Relaxed structures: R-3c Ba3W2O9(11-23) on Fm-3m CaF2(110)

1 cell of Ba3W2O9(11-23) on 6 of CaF2(110), with [01-1-1] along [1-10]; the film is strained by +4.3% and +0.1% in the plane and −1.7% along its normal. The learned potential PET-MAD placed the film on the substrate, for up to three pairs of terminations. DFT then relaxed up to 6 Å on each side of the interface, with the rest of the substrate held and the rest of the film rigid, and the same atoms of each slab alone.

The interface (36 Ba, 60 Ca, 120 F, 108 O and 24 W atoms), relaxed in r2SCAN+rVV10:
348
Lattice="7.6747 0 0 0 16.2806 0 0 0 53.76" pbc="T T F"
F 0.003 1.426 6.907
F 3.84 1.426 6.907
F 0.003 4 6.915
F 3.841 4 6.915
F 0.003 6.853 6.907
F 3.84 6.853 6.907
F 0.003 9.427 6.915
F 3.841 9.427 6.915
F 0.003 12.28 6.907
F 3.84 12.28 6.907
F 0.003 14.853 6.915
F 3.841 14.853 6.915
Ca 1.921 2.713 7.094
Ca 5.759 2.713 7.094
Ca 1.921 8.14 7.094
Ca 5.759 8.14 7.094
Ca 1.921 13.567 7.094
Ca 5.759 13.567 7.094
Ca 0.001 0 8.766
Ca 3.839 0 8.766
Ca 0.001 5.427 8.766
Ca 3.839 5.427 8.766
Ca 0.001 10.854 8.766
Ca 3.839 10.854 8.766
F 1.921 1.349 8.869
F 5.758 1.349 8.869
F 1.921 4.078 8.871
F 5.758 4.078 8.871
F 1.921 6.775 8.869
F 5.758 6.775 8.869
F 1.921 9.505 8.871
F 5.758 9.505 8.871
F 1.921 12.202 8.869
F 5.758 12.202 8.869
F 1.921 14.932 8.871
F 5.758 14.932 8.871
F 0.001 1.355 10.752
F 3.839 1.355 10.752
Ca 1.919 2.713 10.788
Ca 5.757 2.713 10.788
F 0.001 4.071 10.754
F 3.839 4.071 10.754
F 0.001 6.782 10.752
F 3.839 6.782 10.752
Ca 1.919 8.14 10.788
Ca 5.757 8.14 10.788
F 0.001 9.498 10.754
F 3.839 9.498 10.754
F 0.001 12.208 10.752
F 3.839 12.208 10.752
Ca 1.919 13.567 10.788
Ca 5.757 13.567 10.788
F 0.001 14.925 10.754
F 3.839 14.925 10.754
Ca 0 0 12.682
Ca 3.837 0 12.682
F 1.919 1.357 12.682
F 5.756 1.357 12.682
F 1.919 4.07 12.682
F 5.756 4.07 12.682
Ca 0 5.427 12.682
Ca 3.837 5.427 12.682
F 1.919 6.784 12.682
F 5.756 6.784 12.682
F 1.919 9.497 12.682
F 5.756 9.497 12.682
Ca 0 10.854 12.682
Ca 3.837 10.854 12.682
F 1.919 12.21 12.682
F 5.756 12.21 12.682
F 1.919 14.924 12.682
F 5.756 14.924 12.682
F 0 1.357 14.601
F 3.837 1.357 14.601
Ca 1.919 2.713 14.601
Ca 5.756 2.713 14.601
F 0 4.07 14.601
F 3.837 4.07 14.601
F 0 6.784 14.601
F 3.837 6.784 14.601
Ca 1.919 8.14 14.601
Ca 5.756 8.14 14.601
F 0 9.497 14.601
F 3.837 9.497 14.601
F 0 12.21 14.601
F 3.837 12.21 14.601
Ca 1.919 13.567 14.601
Ca 5.756 13.567 14.601
F 0 14.924 14.601
F 3.837 14.924 14.601
Ca 0 0 16.52
Ca 3.837 0 16.52
F 1.919 1.357 16.52
F 5.756 1.357 16.52
F 1.919 4.07 16.52
F 5.756 4.07 16.52
Ca 0 5.427 16.52
Ca 3.837 5.427 16.52
F 1.919 6.784 16.52
F 5.756 6.784 16.52
F 1.919 9.497 16.52
F 5.756 9.497 16.52
Ca 0 10.854 16.52
Ca 3.837 10.854 16.52
F 1.919 12.21 16.52
F 5.756 12.21 16.52
F 1.919 14.924 16.52
F 5.756 14.924 16.52
F 0 1.357 18.439
F 3.837 1.357 18.439
Ca 1.919 2.713 18.439
Ca 5.756 2.713 18.439
F 0 4.07 18.439
F 3.837 4.07 18.439
F 0 6.784 18.439
F 3.837 6.784 18.439
Ca 1.919 8.14 18.439
Ca 5.756 8.14 18.439
F 0 9.497 18.439
F 3.837 9.497 18.439
F 0 12.21 18.439
F 3.837 12.21 18.439
Ca 1.919 13.567 18.439
Ca 5.756 13.567 18.439
F 0 14.924 18.439
F 3.837 14.924 18.439
F 5.761 1.358 20.331
F 5.774 6.76 20.298
F 1.927 9.488 20.325
F 5.739 9.511 20.302
Ca 3.828 10.861 20.311
Ca 7.668 10.856 20.296
F 1.906 12.189 20.308
F 5.74 12.215 20.343
F 1.91 14.91 20.329
Ca 3.84 0.026 20.372
Ca 7.661 0.026 20.389
F 1.912 1.337 20.398
F 1.935 4.046 20.371
F 5.755 4.069 20.395
Ca 0.01 5.399 20.384
Ca 3.844 5.397 20.409
F 1.921 6.764 20.411
F 5.747 14.925 20.449
Ca 5.753 8.137 22.106
F 0.01 9.482 22.145
F 3.815 9.517 22.213
F 7.671 12.233 22.166
F 3.774 12.258 22.186
Ca 1.879 13.507 22.194
F 3.96 1.423 22.263
F 7.554 1.402 22.306
Ca 1.911 2.684 22.336
F 0.023 4.102 22.287
F 3.984 6.767 22.343
Ca 1.942 8.117 22.281
Ca 5.733 13.571 22.333
Ca 5.78 2.868 22.424
F 3.841 4.083 22.356
F 7.577 6.787 22.377
F 0.164 14.965 22.398
F 3.634 14.951 22.388
F 1.916 1.029 24.002
F 5.781 9.283 23.991
Ca 7.641 10.817 23.991
Ca 3.745 10.904 24.049
F 5.738 12.003 23.953
F 5.755 15.106 23.982
Ca 3.95 0.128 24.116
F 1.882 3.98 24.13
F 2.024 6.778 24.091
F 1.84 9.535 24.134
Ca 7.554 0.102 24.212
F 1.802 12.273 24.215
F 5.835 4.48 24.28
Ca 0.193 5.464 24.326
Ca 3.719 5.255 24.448
F 5.743 1.555 24.497
F 4.475 7.129 25.644
O 7.012 7.564 25.638
F 0.948 15.178 25.716
O 4.152 9.721 25.918
W 5.812 8.876 26.136
O 6.831 10.34 26.147
O 4.975 13.461 26.267
O 3.873 16.227 26.35
O 1.177 5.446 26.425
Ba 2.085 8.07 26.393
O 3.57 4.187 26.521
O 0.618 2.888 27.094
Ba 0.176 13.202 27.172
Ba 5.273 2.19 27.35
W 4.518 14.806 27.33
O 1.619 10.604 27.394
O 6.333 15.677 27.408
W 1.983 4.043 27.478
Ba 1.628 0.47 27.948
O 5.62 8.538 27.866
O 2.913 14.174 27.947
Ba 6.816 6.104 27.997
Ba 4.231 11.406 28.038
O 2.825 2.705 28.547
O 0.617 8.361 28.791
O 5.439 13.833 28.899
O 1.526 5.047 28.95
W 0.968 10.15 29.017
O 7.005 10.928 29.046
O 4.444 16.187 29.036
O 0.252 14.729 29.405
O 6.873 1.093 29.494
O 5.64 3.959 29.522
W 6.343 15.639 29.492
O 2.92 9.528 29.587
O 4.391 6.498 29.661
O 1.863 11.841 29.704
O 1.94 0.611 30.715
Ba 0.625 3.335 30.712
W 4.947 5.161 30.72
Ba 5.82 8.757 30.746
O 4.43 11.471 30.7
Ba 3.296 14.181 30.7
O 6.878 6.023 30.777
Ba 1.99 7.194 31.026
O 0.893 9.894 31.07
Ba 4.454 1.733 31.217
O 3.401 4.39 31.25
W 2.857 10.728 31.186
Ba 7.239 12.628 31.247
O 5.827 15.322 31.195
O 5.925 4.15 32.286
O 4.89 6.491 32.302
O 3.364 9.398 32.295
O 2.16 11.969 32.311
W 1.327 0.338 32.394
O 7.394 1.183 32.395
O 0.873 14.866 32.385
O 0.769 5.074 32.854
W 6.833 5.916 32.858
O 7.287 7.669 32.873
O 6.001 10.562 32.937
O 3.277 16.045 32.948
O 2.236 2.104 32.965
O 4.802 13.14 32.963
O 4.771 1.801 33.976
Ba 3.653 4.562 34.035
Ba 0.96 10.005 34.017
Ba 6.156 15.351 34.028
O 2.313 7.25 34.062
W 5.319 11.809 34.077
O 7.237 12.648 34.135
O 1.276 0.266 34.466
W 3.195 1.103 34.523
O 6.203 5.659 34.54
Ba 7.562 2.913 34.59
Ba 4.864 8.355 34.571
O 3.741 11.119 34.629
Ba 2.36 13.843 34.583
O 6.276 10.811 35.635
O 3.715 16.059 35.644
O 2.511 2.35 35.66
O 1.224 5.246 35.734
W 1.678 6.999 35.743
O 0.071 7.845 35.744
O 5.241 13.152 35.651
O 1.12 11.735 36.203
W 7.184 12.578 36.207
O 7.638 14.33 36.222
O 6.352 0.943 36.286
O 5.153 3.52 36.312
O 3.628 6.425 36.297
O 2.587 8.765 36.314
O 5.122 8.462 37.325
Ba 1.311 0.386 37.366
W 5.67 2.189 37.426
Ba 6.507 5.732 37.377
Ba 4.003 11.223 37.385
O 2.663 13.911 37.411
O 7.588 3.028 37.484
O 1.627 6.927 37.815
Ba 2.71 4.224 37.932
W 3.546 7.764 37.872
Ba 0.238 9.574 37.939
O 6.554 12.32 37.889
Ba 5.215 15.016 37.92
O 4.091 1.5 37.978
O 6.626 1.192 38.984
O 5.592 3.532 39
O 4.066 6.439 38.993
O 2.862 9.011 39.01
O 1.574 11.907 39.083
W 2.029 13.66 39.093
O 0.421 14.506 39.093
O 1.471 2.115 39.552
W 7.535 2.958 39.556
O 0.314 4.711 39.571
O 6.703 7.604 39.635
O 3.979 13.086 39.646
O 5.504 10.181 39.662
O 2.938 15.426 39.663
Ba 4.426 1.553 40.739
Ba 1.621 6.982 40.703
O 5.433 15.178 40.677
O 3.062 4.294 40.768
W 6.034 8.856 40.77
O 0.299 9.664 40.873
Ba 6.884 12.426 40.896
O 6.918 2.71 41.237
O 1.991 13.537 41.167
W 3.899 14.405 41.232
Ba 0.573 16.246 41.22
Ba 5.585 5.375 41.307
O 4.469 8.131 41.318
Ba 3.077 10.831 41.252
O 7.001 7.767 42.299
O 4.453 13.078 42.309
O 1.991 2.246 42.432
O 5.99 10.097 42.374
O 3.176 15.62 42.402
W 2.511 3.992 42.465
O 0.93 4.893 42.53
O 7.289 14.447 42.808
O 4.418 3.396 42.941
O 1.828 8.663 42.927
W 0.211 9.501 42.946
O 3.442 5.752 43.085
O 0.679 11.267 43.085
O 6.026 0.58 43.191
Ba 7.256 2.685 43.931
Ba 4.81 7.986 43.981
Ba 1.962 13.49 44.008
O 5.963 5.348 44.127
O 3.596 10.926 44.177
W 6.737 15.407 44.298
Ba 3.653 1.076 44.425
O 2.49 3.893 44.54
O 7.261 9.154 44.616
W 4.385 4.598 44.709
Ba 1.391 6.536 44.689
O 0.429 0.264 44.759
O 5.095 15.272 45.072
O 7.45 13.981 45.324
Ba 6.468 11.718 45.428
O 5.028 3.171 45.587
O 3.828 5.919 45.771
O 2.698 8.723 45.772
W 2.956 10.486 45.785
O 1.493 11.477 46.048
O 4.314 10.926 46.835

The strained slab of R-3c Ba3W2O9(11-23) alone (36 Ba, 108 O and 24 W atoms), relaxed in r2SCAN+rVV10:
168
Lattice="7.6747 0 0 0 16.2806 0 0 0 35.84" pbc="T T F"
O 4.571 8.655 7.051
O 7.375 8.096 7.875
W 5.911 9.09 8.125
O 6.164 10.857 8.138
O 5.029 13.666 8.107
O 3.837 0.099 8.292
Ba 2.423 7.863 8.503
O 1.415 5.602 8.601
O 3.752 4.281 8.815
O 0.759 3.022 9.136
Ba 7.508 13.05 9.189
W 4.485 14.971 9.188
O 1.583 10.426 9.283
Ba 5.227 2.215 9.45
O 6.367 15.688 9.359
W 2.117 4.161 9.61
O 5.244 8.65 9.726
O 2.911 14.226 9.797
Ba 6.916 6.101 9.913
Ba 4.072 11.582 9.925
Ba 1.62 0.594 9.981
O 2.834 2.725 10.733
O 0.506 8.317 10.825
O 5.427 13.823 10.813
W 0.962 10.088 10.955
O 7.016 10.917 10.964
O 4.445 16.194 10.955
O 1.568 5.12 11.102
O 0.254 14.688 11.365
W 6.345 15.586 11.435
O 6.872 1.049 11.463
O 5.67 3.952 11.495
O 2.866 9.483 11.524
O 4.389 6.493 11.582
O 1.846 11.813 11.593
O 4.386 11.453 12.587
Ba 3.269 14.199 12.609
O 1.939 0.58 12.66
Ba 0.623 3.327 12.683
W 4.954 5.171 12.659
O 6.861 6.036 12.726
Ba 5.784 8.751 12.657
Ba 1.978 7.145 13.028
O 0.878 9.917 13.026
W 2.824 10.716 13.128
O 5.798 15.282 13.133
Ba 4.445 1.748 13.161
O 3.42 4.405 13.223
Ba 7.227 12.604 13.207
O 5.916 4.149 14.232
O 4.882 6.49 14.248
O 3.356 9.397 14.241
W 1.319 0.337 14.34
O 7.386 1.183 14.341
O 2.152 11.968 14.257
O 0.864 14.864 14.33
O 0.76 5.073 14.799
W 6.825 5.915 14.803
O 7.279 7.668 14.818
O 2.227 2.103 14.91
O 5.992 10.561 14.883
O 4.793 13.139 14.909
O 3.269 16.044 14.894
O 4.763 1.8 15.922
Ba 3.644 4.561 15.981
O 2.304 7.249 16.008
Ba 0.951 10.004 15.963
W 5.311 11.808 16.023
Ba 6.148 15.35 15.973
O 7.229 12.647 16.08
O 1.268 0.265 16.412
W 3.187 1.102 16.469
Ba 7.554 2.912 16.536
O 6.195 5.658 16.486
Ba 4.856 8.354 16.517
Ba 2.351 13.842 16.528
O 3.732 11.118 16.574
O 2.502 2.349 17.606
O 6.267 10.81 17.581
O 5.232 13.151 17.597
O 3.706 16.058 17.59
O 1.215 5.245 17.679
W 1.669 6.998 17.689
O 0.062 7.844 17.69
O 1.111 11.734 18.148
O 6.343 0.942 18.232
O 3.62 6.424 18.243
W 7.176 12.576 18.152
O 7.63 14.329 18.167
O 5.144 3.519 18.258
O 2.578 8.764 18.259
Ba 1.302 0.385 19.312
Ba 6.498 5.731 19.322
O 5.114 8.461 19.271
Ba 3.995 11.222 19.33
W 5.662 2.188 19.372
O 7.579 3.027 19.43
O 2.655 13.91 19.357
O 1.619 6.926 19.761
W 3.538 7.763 19.818
O 6.545 12.319 19.835
O 4.083 1.498 19.923
Ba 2.702 4.223 19.877
Ba 0.23 9.573 19.885
Ba 5.206 15.015 19.866
O 6.618 1.191 20.93
O 5.583 3.531 20.946
O 4.057 6.439 20.939
O 2.853 9.01 20.955
O 1.566 11.906 21.028
W 2.02 13.659 21.038
O 0.413 14.505 21.039
O 1.462 2.114 21.497
W 7.526 2.957 21.502
O 0.306 4.71 21.517
O 6.694 7.603 21.581
O 5.495 10.18 21.607
O 3.971 13.085 21.592
O 2.929 15.425 21.608
Ba 1.612 6.981 22.649
O 5.425 15.177 22.623
Ba 4.417 1.552 22.685
O 3.053 4.293 22.713
W 6.025 8.855 22.715
O 0.29 9.663 22.818
Ba 6.876 12.425 22.841
O 1.982 13.536 23.112
O 6.909 2.709 23.182
Ba 3.069 10.83 23.198
W 3.89 14.404 23.178
Ba 0.564 16.245 23.165
Ba 5.576 5.374 23.252
O 4.46 8.13 23.264
O 6.992 7.766 24.244
O 5.982 10.096 24.32
O 4.444 13.077 24.254
O 3.167 15.619 24.347
O 1.983 2.245 24.378
W 2.502 3.991 24.411
O 0.921 4.892 24.475
O 7.281 14.446 24.753
O 4.41 3.395 24.886
O 1.82 8.662 24.872
W 0.202 9.5 24.892
O 3.433 5.751 25.031
O 0.671 11.266 25.03
O 6.017 0.579 25.136
Ba 7.248 2.684 25.876
Ba 4.801 7.985 25.926
Ba 1.954 13.489 25.954
O 5.955 5.347 26.072
O 3.588 10.925 26.122
W 6.729 15.406 26.243
Ba 3.644 1.075 26.37
O 2.482 3.892 26.486
Ba 1.383 6.535 26.634
O 7.253 9.153 26.561
O 0.42 0.263 26.705
W 4.376 4.597 26.655
O 5.087 15.271 27.017
O 7.441 13.98 27.27
Ba 6.46 11.717 27.373
O 5.019 3.17 27.533
O 3.82 5.918 27.717
O 2.689 8.722 27.718
W 2.947 10.485 27.731
O 1.485 11.476 27.993
O 4.306 10.925 28.78
